Relaxed point defects in Sr5La6Nb4O24 (I41/a)

Each is one defect in a periodic cell, named by the atoms that it adds and removes. Nearby atoms may have rearranged, and its site needn't be the most stable one. Unless it was free, the lattice is the bulk crystal's, which may come from another functional.

Nb in place of one O atom (La12Nb9O47Sr10, charge +1), loosely relaxed in r2SCAN:
78
Lattice="-11.6395 0 0 0 -11.6395 0 -5.8197 -5.8197 8.2363" pbc="T T T"
O -10.616 -1.596 0.041
Nb -5.888 -11.664 0.069
O -0.968 -4.177 0.09
La -3.062 -3.288 0.202
Nb -5.707 -5.598 0.255
La -8.566 -2.543 0.325
O -9.977 -4.553 0.363
O -1.659 -1.246 0.373
O -7.009 -10.086 0.529
O -4.541 -7.376 0.636
O -4.653 -10.913 1.425
O -6.993 -6.731 1.386
Nb -5.782 -3.247 1.467
O -6.89 -1.063 1.481
O -11.557 -11.288 1.911
Sr -8.981 -11.117 1.903
Sr -2.641 -6.371 1.935
O -11.694 -6.268 1.877
La -11.651 -2.848 1.922
O -2.571 -8.908 2.197
Sr -11.66 -8.767 2.239
O -9.131 -8.587 2.179
Sr -9.213 -6.027 2.211
Sr -2.413 -11.46 2.26
La -5.765 -8.699 2.287
O -7.5 -3.73 2.547
O -4.147 -2.334 2.462
O -9.585 -13.393 2.702
O -13.561 -4.204 2.873
O -13.056 -13.35 3.576
La -5.547 -12.045 3.607
O -10.261 -4.15 3.584
O -7.411 -10.291 3.702
O -4.239 -7.214 3.771
La -6.17 -5.514 3.771
O -7.185 -7.581 4.043
Nb -8.69 -2.923 4.043
O -4.403 -9.99 4.068
Nb -8.751 -8.785 4.1
Nb -14.537 -8.707 4.141
Nb -2.959 -2.98 4.053
O -13.061 -7.357 4.224
O -10.192 -10.148 4.274
O -7.122 -13.407 4.61
O -13.148 -10.176 4.551
O -10.107 -7.291 4.56
La -11.889 -5.343 4.721
O -4.532 -4.093 4.674
La -11.483 -12.144 4.877
O -3.83 -13.147 5.05
O -7.863 -4.286 5.208
O -9.664 -13.628 5.545
O -13.635 -15.458 5.598
Sr -8.216 -11.51 5.897
La -11.633 -8.747 5.999
Sr -15.091 -5.951 5.97
O -8.382 -8.881 6.097
O -14.844 -8.568 6.127
O -5.724 -11.344 6.212
Sr -5.811 -8.736 6.155
O -5.976 -6.157 6.23
Sr -14.769 -11.131 6.327
La -5.791 -14.513 6.366
Sr -8.547 -6.332 6.372
O -12.731 -12.485 6.743
O -10.608 -4.977 6.842
O -12.883 -6.591 6.897
O -10.319 -10.804 6.986
La -9.229 -14.723 7.677
La -13.943 -14.188 7.719
O -15.999 -16.135 7.838
O -7.311 -12.947 7.825
O -16.021 -13.1 7.899
O -12.713 -9.793 7.938
O -7.223 -15.939 7.971
O -10.697 -7.7 8.021
Nb -5.897 -17.395 8.205
Nb -17.387 -11.667 8.196

Nb in place of one O atom (La12Nb9O47Sr10, charge +3), loosely relaxed in r2SCAN:
78
Lattice="-11.6395 0 0 0 -11.6395 0 -5.8197 -5.8197 8.2363" pbc="T T T"
Nb -5.878 -5.941 0.124
Nb -5.856 -0.094 0.052
O -4.272 -4.759 0.223
La -8.538 -2.557 0.196
O -10.633 -1.592 0.204
O -1.796 -0.808 0.225
O -9.899 -4.531 0.369
La -2.844 -2.889 0.39
O -7.031 -10.146 0.52
O -4.632 -7.477 0.529
O -7.167 -7.021 1.143
Nb -5.841 -3.392 1.306
O -4.649 -10.891 1.377
O -6.862 -1.153 1.466
Sr -2.782 -6.278 1.813
O -11.526 -11.18 1.934
Sr -8.953 -11.177 1.864
Sr -11.765 -8.639 1.918
O -11.687 -6.01 1.936
La -11.467 -3.167 1.955
O -2.668 -8.869 2.107
Sr -9.187 -6.155 2.204
Sr -2.412 -11.387 2.324
O -9.324 -8.764 2.324
La -5.842 -8.787 2.277
O -4.262 -2.352 2.428
O -2.076 -4.114 2.617
O -7.373 -3.715 2.569
O -9.691 -13.34 2.907
O -13.052 -13.402 3.369
La -5.547 -12.088 3.586
O -10.073 -4.242 3.649
O -4.354 -7.224 3.711
O -7.434 -10.266 3.754
La -6.156 -5.487 3.872
O -4.446 -9.99 4.032
Nb -2.951 -8.678 4.049
O -7.421 -7.457 3.979
Nb -2.982 -2.988 3.957
Nb -8.673 -14.483 4.165
Nb -8.812 -8.87 4.185
O -13.17 -7.294 4.169
O -13.199 -10.153 4.446
La -11.461 -12.229 4.541
O -10.22 -7.373 4.6
O -7.163 -13.293 4.652
La -11.829 -5.398 4.715
O -4.52 -4.067 4.674
O -10.176 -10.263 4.761
O -3.727 -13.111 4.974
O -7.767 -4.152 5.347
O -13.574 -3.853 5.43
O -9.67 -13.642 5.645
La -11.781 -8.694 5.894
Sr -15.066 -5.95 5.895
Sr -8.243 -11.461 6.097
Sr -5.785 -8.762 6.107
O -14.832 -8.56 6.08
O -5.671 -11.415 6.218
O -8.335 -8.841 6.188
Sr -8.536 -6.327 6.18
Sr -14.714 -11.138 6.287
O -5.934 -6.181 6.252
La -5.75 -14.433 6.357
O -12.614 -12.499 6.655
O -10.568 -5.047 6.831
O -12.89 -6.568 6.861
La -13.979 -14.35 7.576
O -15.863 -16.171 7.789
La -9.149 -14.901 7.751
O -12.675 -9.967 7.795
O -7.284 -12.872 7.947
O -6.912 -15.63 8.037
O -16.001 -13.117 8.022
O -10.783 -7.779 8.002
Nb -5.843 -17.344 8.218
Nb -17.357 -11.637 8.189
O -6.722 -9.928 8.22

Nb in place of one O atom (La12Nb9O47Sr10, charge +5, atomic moments summing to 1.5 μB), loosely relaxed in r2SCAN:
78
Lattice="-11.6395 0 0 0 -11.6395 0 -5.8197 -5.8197 8.2363" pbc="T T T"
Nb -5.758 -5.937 0.072
O -10.572 -1.594 0.105
La -8.61 -2.651 0.197
O -9.907 -4.583 0.321
La -2.964 -3.112 0.299
O -1.643 -1.114 0.301
O -7.053 -10.136 0.555
O -4.773 -7.618 0.553
O -4.668 -10.883 1.396
O -6.871 -6.529 1.533
Nb -5.856 -2.94 1.523
O -6.894 -1.153 1.473
Sr -2.69 -6.363 1.798
O -11.514 -11.228 1.928
Sr -8.946 -11.185 1.878
Sr -11.699 -8.703 1.879
O -11.716 -6.074 1.901
La -11.577 -3.047 1.893
O -2.622 -8.896 2.112
Sr -2.425 -11.447 2.243
Sr -9.2 -6.085 2.213
O -9.184 -8.676 2.253
La -5.885 -8.744 2.349
O -4.286 -2.307 2.446
O -7.455 -3.662 2.542
O -2.16 -4.128 2.627
O -9.736 -13.31 2.891
O -13.058 -13.409 3.436
O -10.163 -4.189 3.566
La -5.594 -11.951 3.712
O -4.316 -7.215 3.695
O -7.464 -10.269 3.777
La -6.19 -5.479 3.825
Nb -2.918 -8.704 4.027
Nb -2.932 -3.012 4.049
Nb -8.733 -14.486 4.145
O -4.488 -9.914 4.077
O -7.378 -7.477 4.096
Nb -8.831 -8.824 4.175
O -13.169 -7.3 4.19
O -13.209 -10.194 4.434
La -11.438 -12.162 4.474
O -7.166 -13.346 4.623
O -10.219 -7.33 4.605
O -4.498 -4.096 4.63
O -10.229 -10.187 4.663
La -11.825 -5.4 4.657
O -3.778 -13.142 4.973
O -7.847 -4.208 5.277
O -13.569 -15.469 5.504
O -9.709 -13.624 5.614
La -11.811 -8.659 5.907
Sr -15.066 -6.001 5.893
Sr -8.261 -11.488 6.051
Sr -5.827 -8.742 6.117
O -14.733 -8.628 6.104
O -5.691 -11.411 6.189
O -8.398 -8.877 6.181
O -5.942 -6.121 6.238
La -5.82 -14.509 6.331
Sr -14.752 -11.178 6.253
Sr -8.529 -6.353 6.282
O -12.567 -12.379 6.778
O -10.594 -4.979 6.808
O -12.879 -6.561 6.87
La -14.073 -14.427 7.649
La -9.171 -14.85 7.712
O -15.883 -16.126 7.802
O -7.236 -12.98 7.895
O -7.043 -15.808 8.027
O -15.994 -13.126 7.974
O -9.807 -11.038 7.996
O -12.421 -9.831 8.045
O -10.722 -7.641 8.042
Nb -11.654 -17.447 8.23
Nb -5.858 -17.397 8.207
Nb -17.369 -11.663 8.173
O -6.732 -9.968 8.218

Nb in place of one O atom (La12Nb9O47Sr10, charge +7), loosely relaxed in r2SCAN:
78
Lattice="-11.6395 0 0 0 -11.6395 0 -5.8197 -5.8197 8.2363" pbc="T T T"
La -8.709 -2.654 0.146
O -10.672 -1.669 0.07
O -9.894 -4.625 0.291
La -2.904 -3.038 0.308
O -1.704 -1.028 0.268
O -4.843 -7.696 0.451
O -7.029 -10.117 0.58
O -4.658 -10.946 1.397
Nb -5.98 -2.796 1.422
O -6.752 -6.356 1.565
O -6.849 -1.119 1.579
Sr -2.679 -6.357 1.796
O -11.498 -11.268 1.934
Sr -8.929 -11.176 1.897
Sr -11.667 -8.712 1.87
O -11.687 -6.091 1.909
La -11.561 -3.071 1.907
O -2.625 -8.875 2.099
Sr -2.419 -11.415 2.246
O -9.142 -8.666 2.241
Sr -9.151 -6.087 2.202
La -5.902 -8.718 2.372
O -4.406 -2.738 2.416
O -7.323 -3.629 2.517
O -2.062 -4.204 2.722
O -9.675 -13.346 2.823
O -13.092 -13.422 3.365
O -10.108 -4.199 3.547
La -5.607 -11.914 3.743
O -4.316 -7.197 3.674
O -7.448 -10.227 3.807
La -6.125 -5.462 3.894
Nb -2.922 -8.701 4.014
O -4.505 -9.882 4.059
O -7.409 -7.421 4.071
Nb -2.888 -3.062 4.078
Nb -8.766 -14.434 4.2
Nb -8.841 -8.808 4.177
O -13.196 -7.286 4.258
La -11.466 -12.131 4.385
O -13.204 -10.179 4.413
La -11.819 -5.397 4.54
O -7.213 -13.294 4.634
O -10.25 -7.341 4.593
O -10.224 -10.186 4.671
O -4.445 -4.101 4.748
O -3.78 -13.122 4.832
O -7.825 -4.164 5.28
O -13.514 -15.463 5.53
O -9.762 -13.6 5.613
La -11.818 -8.654 5.903
Sr -15.029 -6.03 5.909
Sr -8.293 -11.45 6.096
O -14.753 -8.674 6.098
Sr -5.842 -8.749 6.107
O -5.693 -11.434 6.19
Sr -14.776 -11.21 6.209
O -8.417 -8.844 6.194
Sr -8.543 -6.324 6.233
O -5.938 -6.118 6.236
La -5.826 -14.462 6.31
O -12.578 -12.389 6.713
O -10.63 -4.95 6.762
O -12.967 -6.666 7.073
La -9.103 -14.873 7.722
La -14.128 -14.488 7.655
O -15.836 -16.197 7.847
O -7.271 -12.96 7.901
O -6.972 -15.764 8.039
O -16.024 -13.17 7.955
O -12.343 -9.832 8.139
O -10.745 -7.633 8.079
Nb -11.643 -17.36 8.183
Nb -5.854 -17.395 8.197
Nb -11.579 -11.859 8.226
Nb -17.371 -11.677 8.179
O -9.876 -10.966 8.177
O -6.747 -9.987 8.226

Nb in place of one O atom (La12Nb9O47Sr10, charge -1), loosely relaxed in r2SCAN:
78
Lattice="-11.6395 0 0 0 -11.6395 0 -5.8197 -5.8197 8.2363" pbc="T T T"
Nb -5.861 -11.585 0.02
O -1.084 -4.136 0.006
Nb -0.07 -11.532 0.068
Nb -5.845 -5.779 0.155
O -10.464 -1.452 0.169
La -3.219 -3.295 0.278
O -1.581 -1.194 0.305
O -10.079 -4.416 0.37
La -8.49 -2.693 0.357
O -6.88 -9.997 0.673
O -4.659 -7.354 0.651
O -7.165 -0.959 1.278
O -7.101 -6.576 1.432
O -4.7 -11.151 1.538
O -4.915 -4.692 1.592
O -11.759 -6.343 1.674
La -11.655 -2.964 1.916
O -11.593 -11.231 1.996
Sr -8.985 -11.129 1.99
Sr -2.622 -6.322 1.985
O -2.804 -8.949 2.229
Sr -11.727 -8.739 2.247
O -9.096 -8.606 2.204
Sr -9.391 -5.999 2.159
O -3.418 -2.252 2.35
Sr -2.492 -11.543 2.422
La -5.609 -8.925 2.492
O -7.628 -3.663 2.589
La -5.659 -2.139 2.554
O -9.759 -13.236 2.977
O -13.41 -4.288 3.14
O -10.258 -4.117 3.602
O -12.908 -13.332 3.746
La -6.12 -5.496 3.677
O -4.281 -7.145 3.819
O -7.249 -10.231 4.049
Nb -8.716 -14.5 4.119
Nb -8.714 -8.711 4.148
O -7.182 -7.461 4.146
O -13.023 -7.355 4.135
Nb -14.464 -14.505 4.23
Nb -14.527 -8.683 4.229
O -10.143 -10.135 4.304
O -4.385 -10.086 4.348
O -7.088 -13.215 4.527
O -10.109 -7.2 4.526
O -4.565 -3.933 4.499
O -13.084 -10.184 4.577
O -4.085 -12.97 4.83
La -11.364 -12.098 4.777
Nb -5.669 -11.558 4.811
La -11.898 -5.336 4.751
O -7.806 -4.153 5.305
O -9.705 -13.629 5.676
O -13.655 -15.435 5.8
Sr -8.426 -11.479 5.948
La -11.611 -8.707 5.987
Sr -15.094 -5.888 6.02
O -8.531 -8.754 6.18
O -14.847 -8.477 6.174
Sr -5.864 -8.538 6.328
O -5.936 -6.014 6.288
La -5.809 -14.5 6.385
Sr -14.589 -11.158 6.378
Sr -8.536 -6.257 6.353
O -12.777 -6.523 6.766
O -10.567 -16.499 6.891
O -12.58 -12.609 6.876
O -10.382 -10.751 7.089
La -9.155 -14.668 7.754
O -15.925 -12.964 7.799
O -7.454 -12.94 7.762
O -12.801 -10.021 7.752
O -15.925 -16.063 7.926
La -14.042 -14.265 7.924
Nb -5.815 -11.633 7.883
O -7.112 -15.795 8.104
O -10.703 -7.561 8.07

Nb in place of one O atom (La12Nb9O47Sr10, charge -3), loosely relaxed in r2SCAN:
78
Lattice="-11.6395 0 0 0 -11.6395 0 -5.8197 -5.8197 8.2363" pbc="T T T"
Nb -0.246 -11.612 0.117
Nb -5.761 -11.617 0.15
O -1.414 -4.364 0.157
O -10.396 -1.428 0.206
O -10.226 -4.366 0.373
La -8.29 -2.525 0.424
O -6.755 -9.896 0.545
O -4.678 -7.321 0.606
La -3.417 -3.172 0.623
O -1.628 -1.487 0.694
O -7.236 -6.599 1.057
O -4.857 -4.838 1.461
O -6.865 -12.588 1.572
Sr -9.006 -11.132 1.815
Sr -2.667 -6.325 1.932
O -11.77 -6.165 1.914
La -11.648 -3.006 1.943
O -11.672 -11.148 2.016
O -9.111 -8.65 2.01
O -2.521 -8.813 2.22
Sr -9.29 -6.01 2.174
Sr -11.634 -8.663 2.398
La -5.708 -8.703 2.43
O -7.807 -3.796 2.458
Sr -2.392 -11.477 2.744
O -9.683 -13.299 2.82
O -3.941 -2.213 2.77
O -13.575 -4.257 3.034
La -6.007 -5.27 3.443
La -5.566 -12.148 3.55
O -7.264 -10.305 3.596
O -12.902 -13.466 3.739
O -7.322 -7.214 3.689
O -10.242 -4.167 3.725
O -4.282 -7.1 3.767
O -4.254 -10.224 3.909
Nb -8.598 -8.81 3.947
Nb -8.665 -2.88 3.997
O -10.023 -10.243 4.147
Nb -2.973 -8.653 4.156
Nb -14.524 -14.61 4.252
O -10.224 -7.38 4.306
O -13.102 -7.295 4.263
O -7.203 -13.296 4.614
O -13.085 -10.153 4.618
La -11.298 -12.086 4.671
La -11.945 -5.376 4.845
O -4.513 -4.121 4.761
O -7.583 -4.141 5.108
O -15.309 -13.265 5.436
O -9.689 -13.587 5.529
Sr -8.467 -6.263 5.603
O -13.635 -15.597 5.79
Sr -8.185 -11.361 5.921
O -8.216 -8.794 5.89
La -11.602 -8.697 5.936
O -15.027 -8.606 6.116
Sr -15.187 -6.02 6.119
O -5.709 -11.202 6.267
Sr -14.757 -11.086 6.388
O -6.079 -6.253 6.386
La -5.842 -14.658 6.456
Sr -5.83 -8.705 6.587
O -12.523 -12.631 6.689
O -10.412 -5.003 6.702
O -10.383 -10.763 6.905
O -12.909 -6.765 6.99
La -9.304 -14.596 7.598
O -10.398 -7.494 7.59
O -12.813 -10.006 7.716
La -14.058 -14.262 7.803
O -7.326 -12.982 7.781
O -16.085 -16.033 7.866
O -7.461 -15.976 7.902
O -16.066 -12.995 8.052
Nb -5.856 -11.667 8.201
Nb -11.681 -11.615 8.177
Nb -9.047 -5.898 8.213

Nb in place of one O atom (La12Nb9O47Sr10, charge +2, atomic moments summing to 0.9 μB), loosely relaxed in r2SCAN:
78
Lattice="-11.6395 0 0 0 -11.6395 0 -5.8197 -5.8197 8.2363" pbc="T T T"
O -10.616 -1.606 0.037
Nb -5.888 -11.65 0.064
O -0.993 -4.196 0.083
Nb -5.743 -5.682 0.186
La -3.041 -3.243 0.258
La -8.564 -2.542 0.306
O -9.985 -4.549 0.367
O -1.653 -1.262 0.373
O -7.027 -10.094 0.531
O -4.571 -7.403 0.623
O -4.652 -10.878 1.406
O -7.004 -6.725 1.359
Nb -5.82 -3.205 1.451
O -6.876 -1.06 1.491
O -11.547 -11.301 1.918
Sr -8.968 -11.119 1.918
Sr -2.64 -6.374 1.916
O -11.692 -6.251 1.886
La -11.637 -2.869 1.91
Sr -2.417 -11.457 2.247
O -2.573 -8.902 2.182
Sr -11.66 -8.758 2.219
O -9.128 -8.591 2.198
Sr -9.208 -6.018 2.23
La -5.782 -8.72 2.303
O -7.459 -3.76 2.534
O -4.182 -2.295 2.465
O -9.55 -13.411 2.685
O -13.596 -4.19 2.84
O -13.052 -13.351 3.557
La -5.546 -12.035 3.621
O -10.247 -4.142 3.591
O -7.41 -10.28 3.722
O -4.237 -7.211 3.755
La -6.142 -5.52 3.802
O -4.406 -9.983 4.062
Nb -8.759 -8.781 4.119
Nb -14.537 -8.704 4.128
O -7.195 -7.567 4.052
Nb -2.961 -2.971 4.053
Nb -8.702 -2.895 4.077
O -13.055 -7.36 4.222
O -10.194 -10.153 4.315
O -13.15 -10.181 4.539
O -7.131 -13.398 4.613
O -10.111 -7.286 4.563
La -11.883 -5.34 4.71
O -4.524 -4.086 4.673
La -11.503 -12.132 4.822
O -3.818 -13.14 5.052
O -7.853 -4.291 5.174
O -9.676 -13.632 5.539
O -13.626 -15.444 5.584
Sr -8.207 -11.501 5.92
La -11.654 -8.719 5.979
Sr -15.079 -5.951 5.965
O -8.407 -8.87 6.127
O -14.836 -8.564 6.115
O -5.715 -11.35 6.217
Sr -5.817 -8.736 6.159
O -5.962 -6.149 6.23
Sr -14.771 -11.123 6.326
La -5.798 -14.509 6.372
Sr -8.534 -6.326 6.367
O -12.712 -12.471 6.749
O -10.604 -4.985 6.838
O -12.879 -6.585 6.892
O -10.284 -10.842 7.081
La -9.219 -14.751 7.705
La -13.961 -14.207 7.711
O -15.992 -16.134 7.843
O -7.299 -12.967 7.833
O -16.019 -13.11 7.908
O -12.71 -9.812 7.915
O -7.224 -15.964 7.972
O -10.727 -7.714 8.039
Nb -5.877 -17.397 8.211
Nb -17.38 -11.67 8.201

Nb in place of one O atom (La12Nb9O47Sr10, charge +4, atomic moments summing to 0.8 μB), loosely relaxed in r2SCAN:
78
Lattice="-11.6395 0 0 0 -11.6395 0 -5.8197 -5.8197 8.2363" pbc="T T T"
Nb -5.842 -0.089 0.045
Nb -5.901 -5.966 0.128
O -10.656 -1.626 0.136
La -8.582 -2.577 0.213
O -1.753 -0.871 0.238
O -9.905 -4.555 0.353
La -2.843 -2.918 0.365
O -7.031 -10.169 0.535
O -4.642 -7.469 0.532
O -4.344 -4.74 0.452
O -7.14 -6.972 1.201
Nb -5.828 -3.297 1.343
O -4.668 -10.919 1.418
O -6.837 -1.224 1.457
Sr -2.722 -6.296 1.819
O -11.502 -11.197 1.924
Sr -8.934 -11.179 1.874
Sr -11.747 -8.662 1.894
O -11.694 -6.038 1.914
La -11.501 -3.166 1.942
O -2.678 -8.864 2.102
Sr -9.213 -6.154 2.228
Sr -2.4 -11.378 2.285
O -9.308 -8.76 2.314
La -5.828 -8.809 2.3
O -4.277 -2.368 2.441
O -2.057 -4.122 2.649
O -7.422 -3.688 2.571
O -9.705 -13.344 2.872
O -13.062 -13.386 3.373
La -5.533 -12.073 3.608
O -10.103 -4.226 3.634
O -4.368 -7.221 3.688
O -7.438 -10.264 3.762
La -6.176 -5.477 3.843
Nb -2.942 -8.678 4.038
O -7.431 -7.445 4
Nb -2.955 -2.981 3.978
Nb -8.672 -14.487 4.133
O -4.456 -9.964 4.051
Nb -8.821 -8.856 4.187
O -13.198 -7.263 4.17
O -13.203 -10.141 4.416
La -11.437 -12.206 4.499
O -7.151 -13.307 4.633
O -10.228 -7.359 4.604
O -4.509 -4.082 4.635
La -11.832 -5.383 4.725
O -10.187 -10.246 4.781
O -3.735 -13.121 4.987
O -7.797 -4.163 5.326
O -13.58 -15.464 5.467
O -9.666 -13.606 5.613
La -11.807 -8.671 5.884
Sr -15.06 -5.963 5.876
Sr -8.209 -11.473 6.045
Sr -5.786 -8.745 6.114
O -14.799 -8.568 6.083
O -5.661 -11.422 6.204
O -8.338 -8.856 6.19
Sr -8.532 -6.329 6.201
O -5.936 -6.128 6.229
La -5.773 -14.474 6.334
Sr -14.712 -11.135 6.273
O -12.575 -12.436 6.67
O -12.877 -6.551 6.857
O -10.562 -5.033 6.853
La -14 -14.379 7.621
La -9.134 -14.855 7.702
O -15.848 -16.172 7.791
O -12.631 -9.927 7.83
O -7.283 -12.897 7.916
O -6.937 -15.676 8.039
O -16.01 -13.15 8.01
O -10.752 -7.77 7.992
Nb -5.832 -17.36 8.209
Nb -17.353 -11.655 8.172
O -6.734 -9.96 8.213

Nb in place of one O atom (La12Nb9O47Sr10, charge +6, atomic moments summing to 0.9 μB), loosely relaxed in r2SCAN:
78
Lattice="-11.6395 0 0 0 -11.6395 0 -5.8197 -5.8197 8.2363" pbc="T T T"
Nb -5.919 -5.967 0.096
O -10.702 -1.674 0.063
La -8.677 -2.648 0.244
O -1.734 -0.947 0.236
O -9.915 -4.618 0.335
La -2.85 -2.968 0.325
O -4.667 -7.418 0.445
O -7.011 -10.152 0.541
O -4.491 -4.722 0.777
O -7.094 -6.77 1.301
Nb -5.789 -3.018 1.383
O -6.862 -1.269 1.391
O -4.71 -10.987 1.481
Sr -2.715 -6.305 1.847
O -11.477 -11.241 1.919
Sr -8.903 -11.196 1.877
Sr -11.729 -8.692 1.892
O -11.721 -6.057 1.905
La -11.55 -3.171 1.934
O -2.734 -8.869 2.085
Sr -2.406 -11.378 2.226
La -5.788 -8.806 2.326
O -9.241 -8.739 2.265
Sr -9.254 -6.133 2.265
O -7.36 -3.694 2.533
O -4.349 -2.405 2.487
O -2.042 -4.158 2.744
O -9.662 -13.4 2.756
O -13.099 -13.376 3.369
O -10.124 -4.218 3.619
La -5.531 -12.015 3.691
O -4.369 -7.22 3.68
O -7.424 -10.257 3.756
La -6.14 -5.493 3.84
Nb -2.924 -8.695 4.034
O -7.403 -7.453 4.035
Nb -8.676 -14.488 4.101
O -4.48 -9.93 4.083
Nb -14.527 -3.009 4.09
Nb -8.819 -8.84 4.164
O -13.202 -7.275 4.156
La -11.42 -12.177 4.397
O -13.201 -10.157 4.384
O -7.147 -13.322 4.61
O -10.227 -7.354 4.575
O -4.457 -4.12 4.638
O -10.189 -10.231 4.731
La -11.842 -5.39 4.683
O -3.758 -13.156 5.022
O -7.798 -4.174 5.279
O -9.67 -13.579 5.538
O -13.532 -15.421 5.556
La -11.817 -8.656 5.877
Sr -15.04 -6.003 5.895
Sr -8.2 -11.477 5.99
Sr -5.806 -8.745 6.103
O -14.749 -8.599 6.093
O -5.662 -11.419 6.2
O -8.382 -8.88 6.192
Sr -8.526 -6.326 6.206
O -5.935 -6.073 6.209
La -5.784 -14.525 6.304
Sr -14.724 -11.155 6.252
O -12.487 -12.382 6.678
O -12.821 -6.528 6.813
O -10.532 -4.975 6.858
La -9.091 -14.788 7.658
La -14.093 -14.411 7.71
O -15.822 -16.2 7.815
O -7.324 -12.912 7.881
O -12.555 -9.863 7.946
O -6.959 -15.723 8.049
O -16.075 -13.21 8.018
O -10.727 -7.723 7.988
Nb -5.833 -17.39 8.2
Nb -17.382 -11.692 8.165
O -6.765 -9.995 8.221
Nb -11.635 -5.82 8.217

Nb in place of one O atom (La12Nb9O47Sr10, charge -2, atomic moments summing to 0.8 μB), loosely relaxed in r2SCAN:
78
Lattice="-11.6395 0 0 0 -11.6395 0 -5.8197 -5.8197 8.2363" pbc="T T T"
Nb -5.795 -11.628 0.132
Nb -0.216 -11.624 0.106
O -1.401 -4.356 0.145
O -10.377 -1.431 0.196
O -10.218 -4.372 0.375
La -8.302 -2.547 0.431
O -6.788 -9.909 0.553
O -4.66 -7.331 0.595
La -3.4 -3.176 0.629
O -1.63 -1.467 0.707
O -7.193 -6.64 1.091
O -4.855 -4.845 1.472
O -6.881 -12.588 1.57
Sr -9.005 -11.131 1.822
Sr -2.67 -6.325 1.915
O -11.769 -6.156 1.916
La -11.652 -2.999 1.92
O -11.671 -11.151 2.013
O -9.094 -8.643 2.021
O -2.546 -8.82 2.222
Sr -9.28 -6.009 2.172
Sr -11.632 -8.66 2.357
La -5.765 -8.685 2.358
O -7.799 -3.805 2.465
Sr -2.385 -11.477 2.733
O -9.679 -13.304 2.818
O -3.953 -2.195 2.763
O -13.585 -4.258 3.026
La -6.026 -5.243 3.449
La -5.567 -12.147 3.55
O -7.258 -10.26 3.599
O -12.911 -13.46 3.74
O -7.306 -7.229 3.716
O -10.241 -4.165 3.728
O -4.281 -7.16 3.762
O -4.268 -10.161 3.894
Nb -8.634 -8.802 3.969
Nb -8.673 -2.883 3.994
Nb -14.528 -14.606 4.237
O -10.04 -10.231 4.161
Nb -2.946 -8.651 4.162
O -10.219 -7.372 4.317
O -13.091 -7.338 4.262
O -7.191 -13.297 4.602
O -13.113 -10.144 4.618
La -11.298 -12.105 4.674
La -11.945 -5.367 4.843
O -4.518 -4.122 4.753
O -7.594 -4.133 5.122
O -15.323 -13.249 5.407
O -9.678 -13.581 5.527
Sr -8.455 -6.259 5.626
O -13.644 -15.596 5.776
Sr -8.176 -11.368 5.925
O -8.247 -8.791 5.908
La -11.576 -8.711 5.953
O -15.005 -8.602 6.11
Sr -15.19 -6.009 6.131
O -5.704 -11.211 6.258
Sr -14.759 -11.091 6.409
O -6.068 -6.247 6.382
La -5.846 -14.663 6.469
Sr -5.826 -8.708 6.537
O -12.532 -12.626 6.696
O -10.421 -4.986 6.719
O -10.368 -10.776 6.917
O -12.909 -6.777 6.967
La -9.277 -14.602 7.584
O -10.402 -7.497 7.613
O -12.811 -10.02 7.726
La -14.078 -14.263 7.778
O -7.316 -12.982 7.79
O -16.07 -16.021 7.878
O -7.451 -15.984 7.935
O -16.055 -12.986 8.059
Nb -5.85 -11.659 8.199
Nb -11.677 -11.616 8.182
Nb -9.06 -5.898 8.234

Nb in place of one Sr atom (La12Nb9O48Sr9, charge +3), relaxed in r2SCAN:
78
Lattice="-11.6395 0 0 0 -11.6395 0 -5.8197 -5.8197 8.2363" pbc="T T T"
Nb -5.809 -11.599 0.011
Nb -5.843 -5.876 0.028
O -1.363 -4.422 0.251
O -10.289 -1.402 0.261
O -10.226 -4.691 0.441
O -1.427 -1.15 0.441
O -7.018 -10.04 0.483
O -4.64 -7.443 0.493
La -3.48 -3.251 0.626
La -8.176 -2.591 0.63
O -4.479 -10.692 1.2
O -7.176 -6.785 1.207
Nb -11.652 -8.745 1.414
O -6.755 -12.553 1.553
O -4.91 -4.925 1.567
La -11.647 -2.917 1.844
Sr -8.964 -11.094 1.934
O -11.506 -10.758 1.87
O -11.791 -6.715 1.872
Sr -2.698 -6.388 1.947
O -1.854 -8.812 2.203
O -9.799 -8.666 2.214
La -5.834 -8.737 2.213
Sr -2.316 -11.375 2.301
Sr -9.34 -6.107 2.297
O -7.811 -3.889 2.633
O -3.847 -1.948 2.641
O -9.717 -13.273 2.902
O -13.572 -4.207 2.906
O -12.925 -13.349 3.536
La -5.525 -12.099 3.508
La -6.143 -5.383 3.531
O -10.37 -4.131 3.541
O -7.33 -10.073 3.654
O -4.351 -7.406 3.653
O -4.242 -10.102 3.861
O -7.44 -7.368 3.868
Nb -14.51 -2.92 4.098
Nb -8.789 -2.925 4.098
Nb -8.854 -8.751 4.21
Nb -14.459 -8.734 4.222
O -10.001 -10.301 4.401
O -13.336 -7.167 4.376
O -7.199 -13.363 4.502
O -4.46 -4.106 4.507
La -11.391 -12.172 4.739
O -13.138 -10.171 4.669
O -10.179 -7.309 4.671
La -11.909 -5.324 4.729
O -7.953 -4.151 5.433
O -15.313 -13.335 5.454
O -13.564 -15.504 5.634
O -9.727 -13.625 5.635
Sr -5.838 -8.744 5.803
Sr -8.28 -11.468 5.947
Sr -15.017 -6.008 5.947
O -8.344 -8.854 6.078
La -11.639 -8.749 6.086
O -14.969 -8.625 6.08
La -5.83 -14.545 6.151
O -5.696 -11.372 6.254
O -5.963 -6.121 6.252
Sr -14.72 -11.105 6.417
Sr -8.58 -6.376 6.402
O -12.603 -12.587 6.737
O -10.687 -4.885 6.732
O -10.393 -10.709 7.089
O -12.886 -6.77 7.063
La -9.168 -14.8 7.606
La -14.124 -14.318 7.597
O -15.814 -16.173 7.774
O -7.489 -12.943 7.779
O -12.85 -10.054 7.824
O -10.439 -7.42 7.832
O -6.807 -15.593 8.076
O -16.49 -13.526 8.086
Nb -17.363 -5.807 8.147
Nb -5.936 -11.672 8.157
